Relaxed structures from a DFT study of the reaction SiH2(g) + H* → SiH3* (insertion in a surface bond) at a surface Si atom at a step's edge on H-covered 4H-SiC(000-1) with bilayer steps

They can include metastable forms and reference structures, such as a clean host or a free molecule. Learned potentials proposed many of the starting structures, and made any amorphous part.

A slab (C80H74Si81), relaxed in r2SCAN+rVV10 with the first 96 atoms held:
235
Lattice="12.2996 0 0 0 21.3035 0 0 0 22.5" pbc="T T F"
H 0 0 6
H 3.075 0 6
H 6.15 0 6
H 9.225 0 6
H 1.537 2.663 6
H 4.612 2.663 6
H 7.687 2.663 6
H 10.762 2.663 6
H 0 5.326 6
H 3.075 5.326 6
H 6.15 5.326 6
H 9.225 5.326 6
H 1.537 7.989 6
H 4.612 7.989 6
H 7.687 7.989 6
H 10.762 7.989 6
H 0 10.652 6
H 3.075 10.652 6
H 6.15 10.652 6
H 9.225 10.652 6
H 1.537 13.315 6
H 4.612 13.315 6
H 7.687 13.315 6
H 10.762 13.315 6
H 0 15.978 6
H 3.075 15.978 6
H 6.15 15.978 6
H 9.225 15.978 6
H 1.537 18.641 6
H 4.612 18.641 6
H 7.687 18.641 6
H 10.762 18.641 6
Si 0 0 7.49
Si 3.075 0 7.49
Si 6.15 0 7.49
Si 9.225 0 7.49
Si 1.537 2.663 7.49
Si 4.612 2.663 7.49
Si 7.687 2.663 7.49
Si 10.762 2.663 7.49
Si 0 5.326 7.49
Si 3.075 5.326 7.49
Si 6.15 5.326 7.49
Si 9.225 5.326 7.49
Si 1.537 7.989 7.49
Si 4.612 7.989 7.49
Si 7.687 7.989 7.49
Si 10.762 7.989 7.49
Si 0 10.652 7.49
Si 3.075 10.652 7.49
Si 6.15 10.652 7.49
Si 9.225 10.652 7.49
Si 1.537 13.315 7.49
Si 4.612 13.315 7.49
Si 7.687 13.315 7.49
Si 10.762 13.315 7.49
Si 0 15.978 7.49
Si 3.075 15.978 7.49
Si 6.15 15.978 7.49
Si 9.225 15.978 7.49
Si 1.537 18.641 7.49
Si 4.612 18.641 7.49
Si 7.687 18.641 7.49
Si 10.762 18.641 7.49
C 0 1.775 8.117
C 3.075 1.775 8.117
C 6.15 1.775 8.117
C 9.225 1.775 8.117
C 1.537 4.438 8.117
C 4.612 4.438 8.117
C 7.687 4.438 8.117
C 10.762 4.438 8.117
C 0 7.101 8.117
C 3.075 7.101 8.117
C 6.15 7.101 8.117
C 9.225 7.101 8.117
C 1.537 9.764 8.117
C 4.612 9.764 8.117
C 7.687 9.764 8.117
C 10.762 9.764 8.117
C 0 12.427 8.117
C 3.075 12.427 8.117
C 6.15 12.427 8.117
C 9.225 12.427 8.117
C 1.537 15.09 8.117
C 4.612 15.09 8.117
C 7.687 15.09 8.117
C 10.762 15.09 8.117
C 0 17.753 8.117
C 3.075 17.753 8.117
C 6.15 17.753 8.117
C 9.225 17.753 8.117
C 1.537 20.416 8.117
C 4.612 20.416 8.117
C 7.687 20.416 8.117
C 10.762 20.416 8.117
Si 0 1.779 10.003
Si 3.075 1.78 10.003
Si 6.15 1.781 10.004
Si 9.224 1.78 10.003
Si 1.538 4.44 9.999
Si 4.614 4.439 10
Si 7.688 4.439 9.998
Si 10.761 4.44 9.999
Si 0 7.102 10
Si 3.074 7.102 10
Si 6.152 7.095 10
Si 9.226 7.101 9.999
Si 1.535 9.761 9.998
Si 4.605 9.761 9.998
Si 7.694 9.762 9.998
Si 10.764 9.761 9.999
Si 0 12.423 9.999
Si 3.073 12.422 9.999
Si 6.149 12.423 9.998
Si 9.227 12.424 9.998
Si 1.537 15.089 10.008
Si 4.612 15.089 10.008
Si 7.687 15.089 10.008
Si 10.762 15.09 10.008
Si 0 17.747 10.014
Si 3.075 17.747 10.014
Si 6.15 17.747 10.014
Si 9.225 17.747 10.014
Si 1.538 20.423 9.986
Si 4.613 20.423 9.986
Si 7.687 20.423 9.986
Si 10.762 20.423 9.986
C 1.538 0.889 10.591
C 4.612 0.889 10.591
C 7.687 0.889 10.591
C 10.762 0.889 10.591
C 0 3.555 10.591
C 3.075 3.555 10.592
C 6.15 3.556 10.592
C 9.224 3.555 10.591
C 1.537 6.216 10.582
C 4.612 6.217 10.586
C 7.691 6.215 10.579
C 10.762 6.216 10.583
C 0 8.874 10.632
C 3.072 8.875 10.627
C 6.15 8.874 10.639
C 9.226 8.874 10.629
C 1.537 11.533 10.63
C 4.612 11.531 10.631
C 7.687 11.534 10.628
C 10.762 11.533 10.63
C 0 14.195 10.628
C 3.075 14.193 10.629
C 6.149 14.193 10.629
C 9.225 14.194 10.629
C 0 19.537 10.567
C 3.075 19.537 10.567
C 6.15 19.537 10.568
C 9.225 19.537 10.567
C 1.537 16.866 10.664
C 4.612 16.865 10.664
C 7.687 16.866 10.664
C 10.762 16.866 10.664
H 1.538 0.884 11.692
H 4.613 0.885 11.692
H 7.687 0.886 11.692
H 10.762 0.884 11.692
H 0 3.558 11.692
H 3.077 3.56 11.693
H 6.155 3.569 11.694
H 9.219 3.562 11.693
H 1.538 6.198 11.682
H 4.601 6.189 11.687
H 7.698 6.174 11.678
H 10.76 6.198 11.683
H 0 19.584 11.661
H 3.075 19.584 11.661
H 6.15 19.584 11.662
H 9.225 19.584 11.661
Si 3.059 8.858 12.506
Si 6.153 8.93 12.506
Si 9.231 8.863 12.509
Si 12.298 8.867 12.513
Si 1.534 11.516 12.52
Si 4.609 11.514 12.52
Si 7.691 11.523 12.515
Si 10.763 11.516 12.52
Si -0.001 14.173 12.517
Si 3.075 14.171 12.517
Si 6.149 14.172 12.517
Si 9.225 14.174 12.517
Si 1.538 16.841 12.565
Si 4.612 16.841 12.565
Si 7.686 16.841 12.565
Si 10.762 16.843 12.565
H 6.297 7.367 12.87
H 0 7.467 13.037
H 3.031 7.457 13.012
H 9.222 7.464 13.03
C 1.534 9.739 13.12
C 4.604 9.716 13.128
C 7.695 9.738 13.122
C 10.761 9.736 13.121
C -0.001 12.398 13.117
C 3.074 12.392 13.119
C 6.148 12.392 13.116
C 9.226 12.397 13.117
C 1.538 15.047 13.115
C 4.612 15.047 13.115
C 7.686 15.047 13.115
C 10.762 15.049 13.115
C 0 17.598 13.314
C 3.075 17.597 13.314
C 6.149 17.598 13.314
C 9.224 17.598 13.314
H 0.001 18.689 13.304
H 3.076 18.688 13.303
H 6.149 18.688 13.304
H 9.222 18.689 13.304
H 1.538 9.735 14.219
H 4.609 9.715 14.226
H 7.689 9.74 14.219
H 10.758 9.733 14.22
H -0.001 12.406 14.217
H 3.074 12.401 14.219
H 6.151 12.4 14.216
H 9.223 12.404 14.218
H 1.537 15.036 14.216
H 4.612 15.036 14.216
H 7.687 15.036 14.216
H 10.762 15.038 14.216
Si 6.304 6.485 14.274
H 4.793 6.634 14.356
H 0 17.296 14.37
H 3.075 17.296 14.37
H 6.149 17.296 14.37
H 9.224 17.297 14.37
H 6.562 7.753 15.082

A slab (C80H74Si81), relaxed in r2SCAN+rVV10 with the first 96 atoms held:
235
Lattice="12.2996 0 0 0 21.3035 0 0 0 22.5" pbc="T T F"
H 0 0 6
H 3.075 0 6
H 6.15 0 6
H 9.225 0 6
H 1.537 2.663 6
H 4.612 2.663 6
H 7.687 2.663 6
H 10.762 2.663 6
H 0 5.326 6
H 3.075 5.326 6
H 6.15 5.326 6
H 9.225 5.326 6
H 1.537 7.989 6
H 4.612 7.989 6
H 7.687 7.989 6
H 10.762 7.989 6
H 0 10.652 6
H 3.075 10.652 6
H 6.15 10.652 6
H 9.225 10.652 6
H 1.537 13.315 6
H 4.612 13.315 6
H 7.687 13.315 6
H 10.762 13.315 6
H 0 15.978 6
H 3.075 15.978 6
H 6.15 15.978 6
H 9.225 15.978 6
H 1.537 18.641 6
H 4.612 18.641 6
H 7.687 18.641 6
H 10.762 18.641 6
Si 0 0 7.49
Si 3.075 0 7.49
Si 6.15 0 7.49
Si 9.225 0 7.49
Si 1.537 2.663 7.49
Si 4.612 2.663 7.49
Si 7.687 2.663 7.49
Si 10.762 2.663 7.49
Si 0 5.326 7.49
Si 3.075 5.326 7.49
Si 6.15 5.326 7.49
Si 9.225 5.326 7.49
Si 1.537 7.989 7.49
Si 4.612 7.989 7.49
Si 7.687 7.989 7.49
Si 10.762 7.989 7.49
Si 0 10.652 7.49
Si 3.075 10.652 7.49
Si 6.15 10.652 7.49
Si 9.225 10.652 7.49
Si 1.537 13.315 7.49
Si 4.612 13.315 7.49
Si 7.687 13.315 7.49
Si 10.762 13.315 7.49
Si 0 15.978 7.49
Si 3.075 15.978 7.49
Si 6.15 15.978 7.49
Si 9.225 15.978 7.49
Si 1.537 18.641 7.49
Si 4.612 18.641 7.49
Si 7.687 18.641 7.49
Si 10.762 18.641 7.49
C 0 1.775 8.117
C 3.075 1.775 8.117
C 6.15 1.775 8.117
C 9.225 1.775 8.117
C 1.537 4.438 8.117
C 4.612 4.438 8.117
C 7.687 4.438 8.117
C 10.762 4.438 8.117
C 0 7.101 8.117
C 3.075 7.101 8.117
C 6.15 7.101 8.117
C 9.225 7.101 8.117
C 1.537 9.764 8.117
C 4.612 9.764 8.117
C 7.687 9.764 8.117
C 10.762 9.764 8.117
C 0 12.427 8.117
C 3.075 12.427 8.117
C 6.15 12.427 8.117
C 9.225 12.427 8.117
C 1.537 15.09 8.117
C 4.612 15.09 8.117
C 7.687 15.09 8.117
C 10.762 15.09 8.117
C 0 17.753 8.117
C 3.075 17.753 8.117
C 6.15 17.753 8.117
C 9.225 17.753 8.117
C 1.537 20.416 8.117
C 4.612 20.416 8.117
C 7.687 20.416 8.117
C 10.762 20.416 8.117
Si 0 1.779 10.003
Si 3.075 1.78 10.003
Si 6.15 1.781 10.004
Si 9.224 1.78 10.003
Si 1.538 4.44 9.999
Si 4.613 4.44 9.999
Si 7.687 4.44 9.999
Si 10.762 4.44 9.999
Si 0 7.102 10
Si 3.074 7.101 9.999
Si 6.15 7.096 10
Si 9.225 7.101 9.999
Si 1.536 9.761 9.999
Si 4.605 9.762 9.999
Si 7.694 9.762 9.999
Si 10.764 9.761 9.999
Si 0 12.423 9.999
Si 3.073 12.423 9.998
Si 6.15 12.423 9.997
Si 9.227 12.423 9.998
Si 1.537 15.089 10.008
Si 4.612 15.089 10.008
Si 7.687 15.089 10.008
Si 10.762 15.089 10.008
Si 0 17.747 10.014
Si 3.075 17.747 10.014
Si 6.15 17.747 10.014
Si 9.225 17.747 10.014
Si 1.538 20.423 9.986
Si 4.612 20.423 9.986
Si 7.687 20.423 9.986
Si 10.762 20.423 9.986
C 1.537 0.889 10.591
C 4.612 0.889 10.591
C 7.687 0.889 10.591
C 10.762 0.889 10.591
C 0 3.555 10.591
C 3.075 3.555 10.591
C 6.15 3.556 10.592
C 9.224 3.555 10.592
C 1.537 6.216 10.583
C 4.61 6.216 10.581
C 7.689 6.216 10.582
C 10.762 6.216 10.583
C 0 8.874 10.631
C 3.073 8.874 10.629
C 6.15 8.874 10.641
C 9.227 8.874 10.629
C 1.537 11.533 10.63
C 4.612 11.533 10.628
C 7.688 11.533 10.628
C 10.762 11.533 10.63
C 0 14.194 10.629
C 3.075 14.194 10.629
C 6.15 14.194 10.629
C 9.225 14.194 10.629
C 0 19.537 10.567
C 3.075 19.537 10.567
C 6.15 19.537 10.567
C 9.225 19.537 10.567
C 1.538 16.866 10.664
C 4.612 16.866 10.664
C 7.687 16.866 10.664
C 10.762 16.866 10.664
H 1.538 0.884 11.692
H 4.612 0.885 11.692
H 7.687 0.885 11.692
H 10.762 0.884 11.692
H 0 3.558 11.692
H 3.078 3.561 11.693
H 6.15 3.568 11.693
H 9.221 3.561 11.693
H 1.539 6.198 11.682
H 4.607 6.184 11.681
H 7.692 6.184 11.681
H 10.76 6.198 11.682
H 0 19.584 11.661
H 3.075 19.584 11.661
H 6.15 19.584 11.661
H 9.225 19.584 11.661
Si 0 8.867 12.513
Si 3.064 8.861 12.509
Si 6.15 8.931 12.513
Si 9.235 8.862 12.509
Si 1.536 11.516 12.52
Si 4.609 11.52 12.516
Si 7.691 11.52 12.516
Si 10.764 11.516 12.52
Si 0 14.173 12.517
Si 3.075 14.173 12.517
Si 6.15 14.172 12.517
Si 9.225 14.173 12.517
Si 1.538 16.842 12.565
Si 4.613 16.841 12.565
Si 7.687 16.841 12.565
Si 10.762 16.842 12.565
H 6.154 7.378 12.864
H 0 7.466 13.036
H 3.062 7.463 13.028
H 9.237 7.463 13.028
C 1.536 9.737 13.121
C 4.604 9.73 13.125
C 7.696 9.731 13.124
C 10.764 9.737 13.121
C 0 12.398 13.117
C 3.074 12.395 13.118
C 6.15 12.393 13.115
C 9.226 12.395 13.117
C 1.538 15.048 13.115
C 4.613 15.047 13.115
C 7.687 15.047 13.115
C 10.762 15.048 13.115
C 0 17.598 13.314
C 3.075 17.598 13.314
C 6.15 17.598 13.314
C 9.224 17.598 13.314
H 0 18.689 13.303
H 3.076 18.688 13.303
H 6.15 18.688 13.303
H 9.224 18.689 13.303
H 5.041 5.985 14.002
H 7.27 5.987 14.005
H 1.538 9.735 14.22
H 4.61 9.738 14.222
H 7.689 9.738 14.222
H 10.761 9.735 14.22
H 0 12.405 14.218
H 3.076 12.402 14.218
H 6.15 12.398 14.216
H 9.224 12.402 14.218
H 1.538 15.037 14.216
H 4.613 15.036 14.216
H 7.687 15.036 14.216
H 10.762 15.037 14.216
H 0 17.297 14.37
H 3.075 17.297 14.37
H 6.15 17.297 14.37
H 9.225 17.297 14.37
Si 6.154 6.9 14.493
